Relaxed crystal structures

Ba2SnMo2N4 (Immm), relaxed in r2SCAN:
{"group": "Immm", "cell": {"a": 4.38, "b": 6.245, "c": 16.456}, "sites": [["Ba", "4i", 0, 0, 0.3161], ["Sn", "2b", 0, 0.5, 0.5], ["Mo", "4i", 0, 0, 0.1037], ["N", "8l", 0, 0.2242, 0.1668]]}

Ba2SnMo2N4 (I4/mmm), relaxed in r2SCAN:
{"group": "I4/mmm", "cell": {"a": 4.03, "c": 20.418}, "sites": [["Sn", "2a", 0, 0, 0], ["N", "4e", 0, 0, 0.1288], ["Mo", "4e", 0, 0, 0.2159], ["N", "4d", 0, 0.5, 0.25], ["Ba", "4e", 0, 0, 0.3942]]}

Ba2SnMo2N4 (Pmc21), relaxed in r2SCAN:
{"group": "Pmc2_1", "cell": {"a": 11.857, "b": 5.881, "c": 5.072}, "sites": [["Ba", "4c", 0.2335, 0.2122, 0], ["Sn", "2a", 0, 0.3555, 0.5005], ["Mo", "2b", 0.5, 0.1271, 0.3589], ["Mo", "2b", 0.5, 0.3746, 0.8561], ["N", "4c", 0.3964, 0.119, 0.6878], ["N", "4c", 0.3987, 0.3846, 0.1962]]}

Ba2SnMo2N4 (Cmcm), relaxed in r2SCAN:
{"group": "Cmcm", "cell": {"a": 18.197, "b": 7.242, "c": 6.203}, "sites": [["Ba", "8g", 0.1704, 0.1835, 0.25], ["Sn", "4c", 0, 0.9141, 0.25], ["Mo", "8g", 0.1135, 0.6485, 0.25], ["N", "8e", 0.3876, 0, 0], ["N", "8g", 0.1875, 0.8087, 0.25]]}

Ba2SnMo2N4 (P21), relaxed in r2SCAN:
{"group": "P2_1", "cell": {"a": 5.83, "b": 5.063, "c": 51.018, "beta": 88.51}, "sites": [["Ba", "2a", 0.2217, 0.0088, 0], ["N", "2a", 0.1066, 0.6926, 0.0406], ["N", "2a", 0.3784, 0.1986, 0.0429], ["N", "2a", 0.8752, 0.1921, 0.0406], ["N", "2a", 0.6023, 0.6982, 0.043], ["Mo", "2a", 0.112, 0.3672, 0.0635], ["Mo", "2a", 0.3599, 0.8659, 0.067], ["Mo", "2a", 0.8586, 0.8674, 0.0637], ["Mo", "2a", 0.6096, 0.3658, 0.0671], ["N", "2a", 0.0904, 0.7044, 0.0878], ["N", "2a", 0.3641, 0.196, 0.0902], ["N", "2a", 0.8699, 0.2046, 0.0878], ["N", "2a", 0.595, 0.6961, 0.0903], ["Ba", "2a", 0.6882, 0.0164, 0.1304], ["Ba", "2a", 0.2531, 0.5162, 0.1301], ["N", "2a", 0.0765, 0.6976, 0.1736], ["N", "2a", 0.3406, 0.1955, 0.1716], ["N", "2a", 0.8423, 0.1972, 0.1739], ["N", "2a", 0.5848, 0.6953, 0.1723], ["Mo", "2a", 0.0816, 0.3625, 0.1964], ["Mo", "2a", 0.3289, 0.8636, 0.1945], ["Mo", "2a", 0.8296, 0.8639, 0.1966], ["Mo", "2a", 0.5795, 0.3642, 0.1954], ["N", "2a", 0.076, 0.6994, 0.221], ["N", "2a", 0.3286, 0.1998, 0.2188], ["N", "2a", 0.8256, 0.1898, 0.2211], ["N", "2a", 0.5672, 0.6999, 0.2202], ["Ba", "2a", 0.3058, -0.0652, 0.2585], ["Ba", "2a", 0.8059, 0.5, 0.2567], ["Sn", "2a", 0.2939, 0.4296, 0.308], ["Sn", "2a", 0.2863, -0.0721, 0.3403], ["Ba", "2a", 0.7842, 0.4252, 0.3503], ["Ba", "2a", 0.2706, -0.0745, 0.4095], ["Sn", "2a", 0.7675, 0.4257, 0.4229], ["Sn", "2a", 0.7596, -0.0742, 0.4579], ["Ba", "2a", 0.2564, 0.4258, 0.4717]]}

BaMo2N4 (Cmc21), no spin, relaxed in r2SCAN:
{"group": "Cmc2_1", "cell": {"a": 13.295, "b": 5.836, "c": 5.122}, "sites": [["Ba", "4a", 0, 0.2243, 0.01], ["Mo", "8b", 0.2413, 0.1279, 0.3722], ["N", "8b", 0.1551, 0.1148, 0.6975], ["N", "8b", 0.165, 0.388, 0.2037]]}

Ba2SnMo2N4 (P-1), relaxed in r2SCAN:
{"group": "P-1", "cell": {"a": 7.446, "b": 6.147, "c": 19.211, "alpha": 79.75, "beta": 101.3, "gamma": 90.35}, "sites": [["Mo", "2i", 0.9162, 1.0039, 0.0521], ["Mo", "2i", 0.6365, 0.503, 0.0522], ["N", "2i", 0.8182, 0.3, 0.0413], ["N", "2i", 0.7228, 0.8001, 0.0417], ["N", "2i", 0.1121, 0.9406, 0.1232], ["N", "2i", 0.512, 0.4373, 0.1232], ["Ba", "2i", 0.4721, 0.9778, 0.1086], ["Ba", "2i", 0.1374, 0.4772, 0.1089], ["Ba", "2i", 0.061, 0.8764, 0.2629], ["Ba", "2i", 0.7014, 0.3852, 0.2631], ["N", "2i", 0.6818, 0.8758, 0.2465], ["N", "2i", 0.0639, 0.4053, 0.2467], ["Mo", "2i", 0.5523, 0.8527, 0.3162], ["Mo", "2i", 0.2633, 0.3502, 0.3163], ["N", "2i", 0.4029, 0.1053, 0.3081], ["N", "2i", 0.4119, 0.597, 0.3231], ["Sn", "2i", 0.8785, 0.8066, 0.4235], ["Sn", "2i", 0.0449, 0.278, 0.4237]]}

Ba2SnMo2N4 (P1), relaxed in r2SCAN:
{"group": "P1", "cell": {"a": 5.998, "b": 5.999, "c": 12.828, "alpha": 95.45, "beta": 69.25, "gamma": 118.7}, "sites": [["Ba", "1a", 0.04, 0.01, 0.005], ["Ba", "1a", -0.0749, 0.5542, 0.4411], ["Ba", "1a", 0.4848, 0.2913, 0.2117], ["Ba", "1a", 0.4901, 0.6989, 0.7924], ["Mo", "1a", 0.1907, 0.6345, 0.1607], ["Mo", "1a", 0.7693, 0.3533, 0.8511], ["Mo", "1a", 0.7471, 0.9432, 0.2883], ["Mo", "1a", 0.2072, 0.0429, 0.7292], ["Sn", "1a", 0.5207, 0.8771, 0.519], ["Sn", "1a", 0.2244, 0.1723, 0.5248], ["N", "1a", 0.2254, 0.6428, 0.0191], ["N", "1a", 0.578, 0.3042, 0.9957], ["N", "1a", -0.0214, 0.2925, 0.2368], ["N", "1a", -0.0028, 0.7094, 0.8], ["N", "1a", 0.9732, 0.7908, 0.2435], ["N", "1a", -0.0038, 0.1912, 0.8109], ["N", "1a", 0.5083, 0.8047, 0.2093], ["N", "1a", 0.5112, 0.2045, 0.7782]]}

Ba3Mo4N8 (Cm), no spin, relaxed in r2SCAN:
{"group": "Cm", "cell": {"a": 10.186, "b": 5.943, "c": 10.395, "beta": 93.82}, "sites": [["Ba", "2a", 0, 0, 0], ["Ba", "2a", 0.0913, 0, 0.5873], ["Ba", "2a", 0.3589, 0, 0.2843], ["Mo", "2a", 0.333, 0, 0.9568], ["Mo", "2a", 0.4203, 0, 0.6169], ["Mo", "2a", 0.6764, 0, 0.1147], ["Mo", "2a", 0.7442, 0, 0.4749], ["N", "2a", 0.3427, 0, 0.7768], ["N", "2a", 0.4986, 0, 0.0496], ["N", "2a", 0.6039, 0, 0.5828], ["N", "2a", 0.6941, 0, 0.2961], ["N", "4b", 0.2514, 0.2451, 0.0387], ["N", "4b", 0.3502, 0.2452, 0.5199]]}

Ba2SnMo2N4 (P21), relaxed in r2SCAN:
{"group": "P2_1", "cell": {"a": 5.994, "b": 23.81, "c": 6.083, "beta": 120.51}, "sites": [["Ba", "2a", 0.8629, 0, 0.834], ["Ba", "2a", 0.5187, 0.1034, 0.2056], ["Ba", "2a", 0.1919, 0.8952, 0.5508], ["Ba", "2a", 0.1892, 0.219, 0.5574], ["Mo", "2a", 0.8566, 0.1437, 0.8774], ["Mo", "2a", 0.8459, 0.8614, 0.8878], ["Mo", "2a", 0.1861, 0.0788, 0.5452], ["Mo", "2a", 0.5238, 0.9232, 0.2218], ["Sn", "2a", 0.8599, 0.2608, 0.8965], ["Sn", "2a", 0.4534, 0.2611, 0.188], ["N", "2a", 0.2141, 0.0076, 0.6311], ["N", "2a", 0.5257, 0.9951, 0.2955], ["N", "2a", 0.0095, 0.1052, 0.1862], ["N", "2a", 0.0082, 0.118, 0.6896], ["N", "2a", 0.5106, 0.1194, 0.6944], ["N", "2a", 0.6979, 0.8856, 0.5453], ["N", "2a", 0.6996, 0.9056, 0.0341], ["N", "2a", 0.1785, 0.8972, 0.0325]]}

Ba2SnMo2N4 (P-1), relaxed in r2SCAN:
{"group": "P-1", "cell": {"a": 6.157, "b": 6.018, "c": 23.042, "alpha": 82.3, "beta": 94.14, "gamma": 119.35}, "sites": [["Mo", "2i", 0.9908, 0.025, 0.0492], ["N", "2i", 0.1522, 0.3862, 0.0539], ["N", "2i", 0.1493, 0.8584, 0.0976], ["N", "2i", 0.6397, 0.8655, 0.0671], ["Mo", "2i", 0.3189, 0.6627, 0.1011], ["N", "2i", 0.37, 0.5614, 0.1743], ["Ba", "2i", 0.6511, 0.3416, 0.0642], ["Ba", "2i", 0.8757, 0.8637, 0.1871], ["N", "2i", 0.7177, 0.2558, 0.1921], ["Mo", "2i", 0.6151, 0.179, 0.2645], ["Ba", "2i", 0.2774, 0.4979, 0.2876], ["N", "2i", 0.7611, 0.4823, 0.306], ["N", "2i", 0.7598, -0.0203, 0.3066], ["N", "2i", 0.2525, -0.0144, 0.2872], ["Mo", "2i", -0.0453, 0.8164, 0.3291], ["Ba", "2i", 0.6791, 0.1367, 0.411], ["Sn", "2i", 0.0687, 0.8124, 0.4474], ["Sn", "2i", 0.2999, 0.4224, 0.4578]]}

Ba2SnMo2N4 (P-1), relaxed in r2SCAN:
{"group": "P-1", "cell": {"a": 6.214, "b": 6.006, "c": 47.028, "alpha": 94.11, "beta": 86.35, "gamma": 119.85}, "sites": [["Mo", "2i", 0.9972, 0.072, 0.0247], ["N", "2i", 0.1584, 0.4357, 0.0258], ["N", "2i", 0.1586, 0.948, 0.0463], ["N", "2i", 0.65, 0.922, 0.0346], ["Mo", "2i", 0.3174, 0.7449, 0.0498], ["N", "2i", 0.3409, 0.6902, 0.0852], ["Ba", "2i", 0.6534, 0.3984, 0.0339], ["Ba", "2i", 0.8555, 0.9817, 0.0916], ["Mo", "2i", 0.9208, 0.0349, 0.1577], ["N", "2i", 0.713, 0.6671, 0.1548], ["N", "2i", 0.7251, 0.1734, 0.1453], ["N", "2i", 0.2317, 0.1701, 0.1365], ["Mo", "2i", 0.5886, 0.3586, 0.1307], ["N", "2i", 0.6995, 0.4342, 0.0951], ["Ba", "2i", 0.2503, 0.6947, 0.1464], ["Mo", "2i", 0.9705, 0.1888, 0.2061], ["N", "2i", 0.1353, 0.5571, 0.2063], ["N", "2i", 0.1249, 0.0522, 0.2279], ["N", "2i", 0.6246, 0.0455, 0.2178], ["Mo", "2i", 0.2908, 0.8596, 0.2311], ["N", "2i", 0.308, 0.7938, 0.2669], ["Ba", "2i", 0.6257, 0.5151, 0.2132], ["Ba", "2i", 0.8221, 0.1056, 0.2731], ["N", "2i", 0.6607, 0.515, 0.2756], ["Mo", "2i", 0.5516, 0.4816, 0.311], ["Ba", "2i", 0.2082, 0.8152, 0.3223], ["N", "2i", 0.6886, 0.8144, 0.3312], ["N", "2i", 0.6914, 0.3114, 0.3308], ["N", "2i", 0.1873, 0.3047, 0.3228], ["Mo", "2i", 0.8801, 0.1651, 0.3424], ["Ba", "2i", 0.5736, 0.5294, 0.3822], ["Sn", "2i", 0.9596, 0.233, 0.4003], ["Sn", "2i", 0.1801, 0.8359, 0.4053], ["Sn", "2i", 0.5725, 0.0394, 0.4457], ["Sn", "2i", 0.8027, 0.6452, 0.4521], ["Ba", "2i", 0.1863, 0.347, 0.4694]]}

Ba2SnMo2N4 (P1), relaxed in r2SCAN:
{"group": "P1", "cell": {"a": 6.044, "b": 6.078, "c": 19.603, "alpha": 93.35, "beta": 88.98, "gamma": 120.24}, "sites": [["Ba", "1a", 0.97, 0.96, 0], ["Mo", "1a", 0.6265, 0.3208, 0.9087], ["N", "1a", 0.6042, 0.3919, 0.9962], ["Ba", "1a", 0.2898, 0.6442, 0.8711], ["N", "1a", 0.7998, 0.6302, 0.8611], ["N", "1a", 0.8011, 0.1335, 0.8787], ["N", "1a", 0.2984, 0.1315, 0.8626], ["Mo", "1a", -0.0461, 0.9707, 0.8322], ["Sn", "1a", -0.0861, 0.981, 0.6968], ["Ba", "1a", 0.592, 0.3101, 0.7349], ["Mo", "1a", 0.2898, 0.6963, 0.0925], ["N", "1a", 0.2747, 0.7248, 0.0041], ["Ba", "1a", 0.6261, 0.3688, 0.1301], ["N", "1a", 0.1222, 0.3486, 0.1207], ["N", "1a", 0.1237, 0.8626, 0.1357], ["N", "1a", 0.6347, 0.8629, 0.1276], ["Mo", "1a", 0.9623, 0.0478, 0.1678], ["N", "1a", -0.0367, 0.1031, 0.2617], ["Mo", "1a", 0.9686, 0.1181, 0.3575], ["N", "1a", 0.8102, 0.8013, 0.3982], ["N", "1a", 0.8105, 0.2925, 0.3988], ["N", "1a", 0.2972, 0.2918, 0.4003], ["Mo", "1a", 0.6398, 0.4671, 0.43], ["Ba", "1a", 0.3027, 0.7935, 0.3971], ["Sn", "1a", 0.6282, 0.4796, 0.5668], ["Ba", "1a", 0.97, 0.1539, 0.528], ["Sn", "1a", 0.177, 0.7459, 0.6185]]}

Ba2SnMo2N4 (P-1), relaxed in r2SCAN:
{"group": "P-1", "cell": {"a": 6.052, "b": 10.616, "c": 23.571, "alpha": 97.03, "beta": 93.94, "gamma": 91.28}, "sites": [["Ba", "2i", 0.0691, 0.2017, 0.0486], ["Ba", "2i", 0.0934, 0.2691, 0.4131], ["Ba", "2i", 0.121, 0.8769, 0.2707], ["Ba", "2i", 0.1386, 0.4778, 0.189], ["Ba", "2i", 0.3622, 0.8951, 0.8155], ["Ba", "2i", 0.373, 0.6107, 0.6995], ["Ba", "2i", 0.4169, 0.2201, 0.5829], ["Ba", "2i", 0.4255, 0.2919, 0.8982], ["Sn", "2i", 0.0495, 0.6228, 0.445], ["Sn", "2i", 0.137, 0.9401, 0.4591], ["Sn", "2i", 0.3561, 0.5626, 0.5389], ["Sn", "2i", 0.4305, 0.8763, 0.5569], ["Mo", "2i", 0.0536, 0.5348, 0.0502], ["Mo", "2i", 0.0713, 0.8821, 0.0978], ["Mo", "2i", 0.1313, 0.5622, 0.3314], ["Mo", "2i", 0.1317, 0.2117, 0.2699], ["Mo", "2i", 0.3646, 0.9457, 0.6716], ["Mo", "2i", 0.3857, 0.2959, 0.7261], ["Mo", "2i", 0.4226, 0.6268, 0.8947], ["Mo", "2i", 0.436, 0.9788, 0.951], ["N", "2i", 0.0477, 0.1239, 0.8359], ["N", "2i", 0.0603, 0.2172, 0.1969], ["N", "2i", 0.0714, 0.7146, 0.0574], ["N", "2i", 0.0907, 0.3765, 0.7162], ["N", "2i", 0.106, 0.8672, 0.6941], ["N", "2i", 0.1424, 0.039, 0.9487], ["N", "2i", 0.1495, 0.3825, 0.3113], ["N", "2i", 0.1674, 0.5243, 0.9042], ["N", "2i", 0.3203, 0.4536, 0.078], ["N", "2i", 0.356, 0.123, 0.6876], ["N", "2i", 0.3698, 0.9514, 0.1004], ["N", "2i", 0.4002, 0.1182, 0.2859], ["N", "2i", 0.4159, 0.6258, 0.3203], ["N", "2i", 0.4171, 0.7949, 0.9317], ["N", "2i", 0.4433, 0.6346, 0.8195], ["N", "2i", 0.4603, 0.7033, 0.2081]]}

Ba2SnMo2N4 (P1), relaxed in r2SCAN:
{"group": "P1", "cell": {"a": 6.142, "b": 6.059, "c": 23.155, "alpha": 82.02, "beta": 93.7, "gamma": 119.52}, "sites": [["Mo", "1a", 0.9908, 0.025, 0.0492], ["N", "1a", 0.1398, 0.3412, 0.0829], ["N", "1a", 0.1378, 0.8369, 0.0907], ["N", "1a", 0.6385, 0.8443, 0.0756], ["Mo", "1a", 0.3259, 0.6582, 0.1161], ["N", "1a", 0.3918, 0.6291, 0.1909], ["Ba", "1a", 0.6498, 0.3402, 0.0809], ["Ba", "1a", 0.9149, 0.9282, 0.1918], ["N", "1a", 0.7359, 0.2939, 0.202], ["Mo", "1a", 0.6314, 0.2164, 0.2744], ["Ba", "1a", 0.2979, 0.5363, 0.303], ["N", "1a", 0.7778, 0.5167, 0.3158], ["N", "1a", 0.7748, 1.0171, 0.3163], ["N", "1a", 0.2662, 1.0242, 0.294], ["Mo", "1a", 0.9686, 0.8521, 0.3367], ["Ba", "1a", 0.7055, 0.1757, 0.4214], ["Sn", "1a", 0.0861, 0.8484, 0.4541], ["Sn", "1a", 0.3168, 0.4537, 0.4693], ["Sn", "1a", 0.7193, 0.6109, 0.551], ["Sn", "1a", 0.9425, 0.2172, 0.5643], ["Ba", "1a", 0.3293, 0.8906, 0.5937], ["Mo", "1a", 0.08, 0.2192, 0.683], ["N", "1a", 0.251, 0.545, 0.7047], ["N", "1a", 0.2754, 0.0666, 0.6984], ["N", "1a", 0.7847, 0.0373, 0.7264], ["Ba", "1a", 0.7442, 0.5253, 0.7366], ["Mo", "1a", 0.4281, 0.8705, 0.7327], ["Mo", "1a", 0.3424, 0.8413, 0.8339], ["Mo", "1a", 0.6711, 0.4807, 0.8894], ["Ba", "1a", 0.0054, 0.1574, 0.8585], ["N", "1a", 0.4904, 0.6701, 0.8822], ["N", "1a", 0.4926, 0.193, 0.8467], ["N", "1a", -0.0125, 0.6809, 0.8486], ["Ba", "1a", 0.2604, 0.7305, 0.9747], ["N", "1a", 0.7329, 0.3941, 0.9616], ["N", "1a", 0.0539, 0.0595, 0.9748]]}

Ba2SnMo2N4 (P4/mnc), relaxed in r2SCAN:
{"group": "P4/mnc", "cell": {"a": 10.587, "c": 5.966}, "sites": [["Ba", "8h", 0.0268, 0.3008, 0], ["Sn", "4e", 0, 0, 0.2533], ["Mo", "8h", 0.2929, 0.6393, 0], ["N", "8g", 0.248, 0.748, 0.25], ["N", "8h", 0.1769, 0.5223, 0]]}
